Relaxed surfaces of Ti10N9Au3 (P4mm)

Miller indices refer to the conventional cell with roughly a = 3.0 Å, c = 27.4 Å. A slab's termination, or an adsorbate's site, needn't be the most stable one. Unless it was free, the lattice is the bulk crystal's, which may come from another functional.

A (100) slab with Au6Ti3 beyond the crystal's formula (Au18N36Ti43), relaxed in r2SCAN:
97
Lattice="2.9752 0 0 0 27.7441 0 0 0 32.5512" pbc="T T F"
Au 1.517 26.293 9.056
Au 0.03 23.748 9.179
Au 0.03 19.419 9.496
N 0.03 2.245 10.416
Ti 0.03 4.214 10.431
Ti 0.031 12.976 10.441
N 0.031 14.929 10.362
Ti 0.031 16.894 10.426
Ti 0.03 0.292 10.513
Au 1.517 21.742 10.654
Au 1.519 24.542 11.388
N 1.518 4.424 11.737
N 1.519 17.063 11.738
N 1.517 0.196 11.847
Ti 1.517 2.307 11.842
Ti 1.518 6.651 11.832
N 1.518 8.625 11.828
Ti 1.518 10.618 11.829
N 1.519 12.84 11.755
Ti 1.519 14.959 11.811
Ti 1.519 19.149 11.756
Ti 0.03 4.409 13.235
N 0.03 6.516 13.237
N 0.031 10.736 13.241
Ti 0.031 12.826 13.244
Au 0.031 20.981 13.163
N 0.03 2.261 13.343
Ti 0.031 8.635 13.268
N 0.031 14.958 13.315
Ti 0.031 17.031 13.266
Ti 0.03 0.19 13.352
Au 0.033 25.11 13.594
Ti 1.518 10.708 14.743
Au 1.52 22.923 14.732
N 1.517 0.21 14.815
Ti 1.518 2.313 14.833
N 1.518 4.44 14.777
Ti 1.518 6.539 14.751
N 1.518 8.626 14.791
N 1.519 12.849 14.789
Ti 1.519 15.018 14.808
N 1.519 17.116 14.78
Ti 1.519 19.14 14.765
Ti 0.03 0.163 16.276
N 0.03 2.266 16.276
Ti 0.03 4.402 16.276
N 0.03 6.522 16.276
Ti 0.031 8.64 16.276
N 0.031 10.75 16.276
Ti 0.031 12.83 16.276
N 0.031 14.962 16.276
Ti 0.031 17.048 16.276
Au 0.032 20.949 16.276
Au 0.026 25.077 16.276
N 1.517 0.21 17.736
Ti 1.518 2.313 17.718
Ti 1.519 15.018 17.744
N 1.518 4.44 17.774
Ti 1.518 6.539 17.8
N 1.518 8.626 17.761
Ti 1.518 10.708 17.809
N 1.519 12.849 17.762
N 1.519 17.116 17.771
Ti 1.519 19.14 17.786
Au 1.52 22.923 17.819
Au 0.033 25.11 18.957
Ti 0.03 0.19 19.199
N 0.03 2.261 19.208
N 0.031 14.958 19.236
Ti 0.03 4.409 19.316
N 0.03 6.516 19.314
Ti 0.031 8.635 19.284
N 0.031 10.736 19.31
Ti 0.031 12.826 19.307
Ti 0.031 17.031 19.286
Au 0.031 20.981 19.388
N 1.517 0.196 20.704
Ti 1.517 2.307 20.709
Ti 1.518 6.651 20.72
N 1.518 8.625 20.723
Ti 1.518 10.618 20.722
Ti 1.519 14.959 20.74
N 1.518 4.424 20.814
N 1.519 12.84 20.796
N 1.519 17.063 20.813
Ti 1.519 19.149 20.795
Au 1.519 24.542 21.163
Au 1.517 21.742 21.897
Ti 0.03 0.292 22.038
N 0.03 2.245 22.135
Ti 0.03 4.214 22.12
Ti 0.031 12.976 22.111
Ti 0.031 16.894 22.125
N 0.031 14.929 22.189
Au 0.03 19.419 23.055
Au 0.03 23.748 23.372
Au 1.517 26.293 23.495

A (100) slab with Au5NTi3 beyond the crystal's formula (Au17N37Ti43), relaxed in r2SCAN:
97
Lattice="2.9752 0 0 0 27.7441 0 0 0 32.5512" pbc="T T F"
Au 0 19.875 8.195
Au 1.488 21.928 9.491
Ti 1.488 18.817 10.172
N 1.488 8.644 10.34
N 1.488 12.805 10.345
N 1.488 16.926 10.309
Ti 1.488 6.71 10.394
Ti 1.488 10.74 10.474
Ti 1.488 14.886 10.46
Au 1.488 26.169 10.713
Au 0 23.754 11.009
N 0 6.501 11.713
Ti 0 12.816 11.724
Ti 0 16.973 11.733
Au 0 20.764 11.716
Ti 0 4.265 11.837
Ti 0 8.638 11.759
N 0 10.73 11.784
N 0 14.911 11.776
N 0 2.24 11.87
Ti 0 0.306 11.983
N 1.488 4.408 13.228
Ti 1.488 6.506 13.212
N 1.488 0.191 13.307
Ti 1.488 2.319 13.317
N 1.488 8.613 13.303
Ti 1.488 10.722 13.275
N 1.488 12.835 13.306
Ti 1.488 14.971 13.284
N 1.488 17.066 13.283
Ti 1.488 19.08 13.309
Au 1.488 23.111 13.361
Ti 0 4.378 14.741
Au 0 20.956 14.732
Ti 0 0.159 14.834
N 0 2.246 14.811
N 0 6.495 14.768
Ti 0 8.626 14.822
N 0 10.734 14.783
Ti 0 12.819 14.82
N 0 14.944 14.791
Ti 0 17.019 14.774
Au 0 25.111 14.861
N 1.488 0.208 16.276
Ti 1.488 2.31 16.276
N 1.488 4.421 16.276
Ti 1.488 6.502 16.276
N 1.488 8.589 16.276
Ti 1.488 10.689 16.276
N 1.488 12.847 16.276
Ti 1.488 15.021 16.276
N 1.488 17.092 16.276
Ti 1.488 19.102 16.276
Au 1.488 22.969 16.276
Ti 0 0.159 17.718
N 0 2.246 17.74
Ti 0 8.626 17.729
Ti 0 12.819 17.731
Au 0 25.111 17.69
Ti 0 4.378 17.81
N 0 6.495 17.783
N 0 10.734 17.768
N 0 14.944 17.76
Ti 0 17.019 17.777
Au 0 20.956 17.82
N 1.488 0.191 19.244
Ti 1.488 2.319 19.235
N 1.488 8.613 19.248
N 1.488 12.835 19.245
Ti 1.488 19.08 19.243
Au 1.488 23.111 19.19
N 1.488 4.408 19.323
Ti 1.488 6.506 19.339
Ti 1.488 10.722 19.276
Ti 1.488 14.971 19.268
N 1.488 17.066 19.268
Ti 0 0.306 20.568
N 0 2.24 20.681
Ti 0 4.265 20.714
N 0 6.501 20.838
Ti 0 8.638 20.792
N 0 10.73 20.767
Ti 0 12.816 20.827
N 0 14.911 20.775
Ti 0 16.973 20.818
Au 0 20.764 20.836
Au 0 23.754 21.542
Au 1.488 26.169 21.838
Ti 1.488 10.74 22.077
Ti 1.488 14.886 22.091
Ti 1.488 6.71 22.157
N 1.488 8.644 22.211
N 1.488 12.805 22.207
N 1.488 16.926 22.242
Ti 1.488 18.817 22.379
Au 1.488 21.928 23.06
Au 0 19.875 24.356

A (100) slab with Au6Ti beyond the crystal's formula (Au18N36Ti41), relaxed in r2SCAN:
95
Lattice="2.9752 0 0 0 27.7441 0 0 0 32.5512" pbc="T T F"
Au 1.488 26.43 9.025
Au 1.488 22.572 9.403
Au 0 20.203 9.785
N 0 2.281 10.426
N 0 6.459 10.362
Ti 0 8.4 10.395
Ti 0 0.354 10.544
Ti 0 4.358 10.515
Au 0 24.676 10.685
Ti 1.488 18.746 11.473
N 1.488 8.598 11.714
N 1.488 16.885 11.724
N 1.488 4.405 11.823
Ti 1.488 6.475 11.771
Ti 1.488 10.824 11.806
N 1.488 12.809 11.813
N 1.488 0.223 11.87
Ti 1.488 2.331 11.855
Ti 1.488 14.863 11.912
Au 1.488 22.802 12.205
Au 0 20.526 12.986
Ti 0 8.614 13.208
N 0 10.719 13.217
Ti 0 12.811 13.223
N 0 14.909 13.238
Ti 0 16.969 13.184
Ti 0 4.397 13.318
N 0 6.507 13.317
Ti 0 0.188 13.374
N 0 2.259 13.369
Au 0 25.119 13.512
Ti 1.488 10.717 14.74
Ti 1.488 14.97 14.73
N 1.488 17.047 14.728
N 1.488 0.222 14.849
N 1.488 4.434 14.815
Ti 1.488 6.543 14.841
N 1.488 8.63 14.762
N 1.488 12.83 14.774
Ti 1.488 19.035 14.775
Ti 1.488 2.307 14.856
Au 1.488 22.949 14.919
N 0 14.931 16.249
Ti 0 16.997 16.241
Au 0 20.864 16.223
Ti 0 0.147 16.309
N 0 2.266 16.301
Ti 0 4.418 16.293
N 0 6.54 16.285
Ti 0 8.658 16.276
N 0 10.748 16.268
Ti 0 12.815 16.259
Au 0 25.156 16.311
Ti 1.488 2.318 17.746
Ti 1.488 6.554 17.729
N 1.488 12.841 17.744
N 1.488 17.057 17.75
Ti 1.488 19.044 17.703
Au 1.488 22.89 17.678
N 1.488 0.235 17.767
N 1.488 4.445 17.771
N 1.488 8.642 17.791
Ti 1.488 10.73 17.796
Ti 1.488 14.981 17.767
Au 0 25.137 19.088
Ti 0 0.209 19.242
N 0 2.281 19.233
Ti 0 4.42 19.268
N 0 6.531 19.252
Ti 0 8.639 19.345
N 0 10.745 19.319
Ti 0 12.838 19.296
N 0 14.934 19.262
Ti 0 16.99 19.293
Au 0 20.611 19.448
Au 1.488 22.846 20.396
Ti 1.488 14.905 20.589
N 1.488 0.256 20.745
Ti 1.488 2.365 20.746
Ti 1.488 10.862 20.729
N 1.488 12.849 20.705
N 1.488 16.934 20.749
N 1.488 4.439 20.763
Ti 1.488 6.511 20.799
N 1.488 8.635 20.839
Ti 1.488 18.806 20.956
Au 0 24.72 21.916
Ti 0 0.396 22.07
Ti 0 4.402 22.071
N 0 2.325 22.175
N 0 6.506 22.207
Ti 0 8.447 22.159
Au 0 20.253 22.656
Au 1.488 22.601 23.187
Au 1.488 26.466 23.584

A (100) slab with Au8N8Ti13 beyond the crystal's formula (Au17N35Ti43), relaxed in r2SCAN:
95
Lattice="2.9752 0 0 0 27.7441 0 0 0 32.5512" pbc="T T F"
Au 0 19.859 8.24
Au 1.488 21.934 9.501
Ti 1.488 18.919 10.27
Ti 1.488 6.656 10.419
N 1.488 8.616 10.359
Ti 1.488 10.59 10.41
Ti 1.488 15.048 10.374
N 1.488 16.992 10.372
Au 1.488 26.196 10.667
Au 0 23.794 10.997
N 0 6.485 11.734
N 0 10.725 11.731
N 0 14.912 11.713
Ti 0 4.26 11.841
Ti 0 8.616 11.795
Ti 0 12.825 11.841
Ti 0 16.974 11.788
Au 0 20.857 11.781
N 0 2.232 11.874
Ti 0 0.3 11.981
N 1.488 4.393 13.238
Ti 1.488 6.486 13.225
Ti 1.488 10.706 13.239
N 1.488 0.18 13.303
Ti 1.488 2.307 13.318
N 1.488 8.598 13.31
N 1.488 12.828 13.282
Ti 1.488 14.96 13.252
N 1.488 17.071 13.301
Ti 1.488 19.094 13.328
Au 1.488 23.123 13.353
Ti 0 4.363 14.748
Ti 0 0.149 14.834
N 0 2.234 14.813
N 0 6.482 14.773
Ti 0 8.617 14.826
N 0 10.727 14.776
Ti 0 12.808 14.775
N 0 14.931 14.783
Ti 0 17.002 14.785
Au 0 20.965 14.762
Au 0 25.109 14.857
N 1.488 0.193 16.276
Ti 1.488 2.294 16.276
N 1.488 4.41 16.276
Ti 1.488 6.502 16.276
N 1.488 8.586 16.276
Ti 1.488 10.675 16.276
N 1.488 12.831 16.276
Ti 1.488 15 16.276
N 1.488 17.073 16.276
Ti 1.488 19.091 16.276
Au 1.488 22.988 16.276
Ti 0 0.149 17.717
N 0 2.234 17.739
Ti 0 8.617 17.725
Au 0 25.109 17.694
Ti 0 4.363 17.803
N 0 6.482 17.778
N 0 10.727 17.775
Ti 0 12.808 17.776
N 0 14.931 17.768
Ti 0 17.002 17.766
Au 0 20.965 17.789
N 1.488 0.18 19.249
Ti 1.488 2.307 19.234
N 1.488 8.598 19.242
Ti 1.488 19.094 19.223
Au 1.488 23.123 19.199
N 1.488 4.393 19.313
Ti 1.488 6.486 19.326
Ti 1.488 10.706 19.312
N 1.488 12.828 19.27
Ti 1.488 14.96 19.299
N 1.488 17.071 19.251
Ti 0 0.3 20.57
N 0 2.232 20.678
Ti 0 4.26 20.711
Ti 0 12.825 20.71
N 0 6.485 20.818
Ti 0 8.616 20.757
N 0 10.725 20.821
N 0 14.912 20.838
Ti 0 16.974 20.763
Au 0 20.857 20.77
Au 0 23.794 21.554
Au 1.488 26.196 21.885
Ti 1.488 6.656 22.132
Ti 1.488 10.59 22.142
N 1.488 8.616 22.192
Ti 1.488 15.048 22.177
N 1.488 16.992 22.179
Ti 1.488 18.919 22.281
Au 1.488 21.934 23.05
Au 0 19.859 24.311

A (100) slab with Au4Ti3 beyond the crystal's formula (Au16N36Ti43), relaxed in r2SCAN:
95
Lattice="2.9752 0 0 0 27.7441 0 0 0 29.576" pbc="T T F"
Au 0 25.9 7.718
Au 0 19.474 8.087
N 0 2.243 8.931
Ti 0 4.21 8.947
Ti 0 12.978 8.948
N 0 14.934 8.876
Ti 0 16.903 8.952
Ti 0 0.293 9.076
Au 1.488 21.775 9.37
Au 1.488 24.542 9.68
N 1.488 4.415 10.255
Ti 1.488 6.637 10.344
N 1.488 8.613 10.339
Ti 1.488 10.606 10.337
N 1.488 12.832 10.262
Ti 1.488 14.953 10.323
N 1.488 17.06 10.264
Ti 1.488 19.15 10.323
N 1.488 0.179 10.364
Ti 1.488 2.303 10.364
N 0 10.722 11.749
Ti 0 4.4 11.752
N 0 6.505 11.751
Ti 0 8.622 11.778
Ti 0 12.811 11.751
N 0 14.941 11.827
Ti 0 17.011 11.787
Au 0 20.969 11.777
Ti 0 0.164 11.878
N 0 2.246 11.86
Au 0 25.045 12.005
N 1.488 0.188 13.329
Ti 1.488 2.298 13.347
N 1.488 4.426 13.291
Ti 1.488 6.526 13.265
N 1.488 8.612 13.302
Ti 1.488 10.693 13.253
N 1.488 12.829 13.298
Ti 1.488 14.991 13.32
N 1.488 17.085 13.297
Ti 1.488 19.108 13.306
Au 1.488 22.959 13.279
Ti 0 0.15 14.788
N 0 2.25 14.788
Ti 0 4.387 14.788
N 0 6.508 14.788
Ti 0 8.629 14.788
N 0 10.732 14.788
Ti 0 12.808 14.788
N 0 14.935 14.788
Ti 0 17.016 14.788
Au 0 20.946 14.788
Au 0 25.077 14.788
N 1.488 0.188 16.247
Ti 1.488 2.298 16.229
N 1.488 4.426 16.285
Ti 1.488 6.526 16.311
N 1.488 8.612 16.274
Ti 1.488 10.693 16.323
N 1.488 12.829 16.278
Ti 1.488 14.991 16.256
N 1.488 17.085 16.279
Ti 1.488 19.108 16.27
Au 1.488 22.959 16.297
Au 0 25.045 17.571
Ti 0 0.164 17.698
N 0 2.246 17.716
N 0 14.941 17.749
Ti 0 4.4 17.824
N 0 6.505 17.825
Ti 0 8.622 17.798
N 0 10.722 17.827
Ti 0 12.811 17.825
Ti 0 17.011 17.789
Au 0 20.969 17.799
N 1.488 0.179 19.212
Ti 1.488 2.303 19.212
Ti 1.488 6.637 19.232
N 1.488 8.613 19.237
Ti 1.488 10.606 19.239
N 1.488 4.415 19.321
N 1.488 12.832 19.314
Ti 1.488 14.953 19.253
N 1.488 17.06 19.312
Ti 1.488 19.15 19.253
Au 1.488 24.542 19.897
Au 1.488 21.775 20.206
Ti 0 0.293 20.5
N 0 2.243 20.645
Ti 0 4.21 20.629
Ti 0 12.978 20.628
Ti 0 16.903 20.624
N 0 14.934 20.7
Au 0 19.474 21.489
Au 0 25.9 21.858
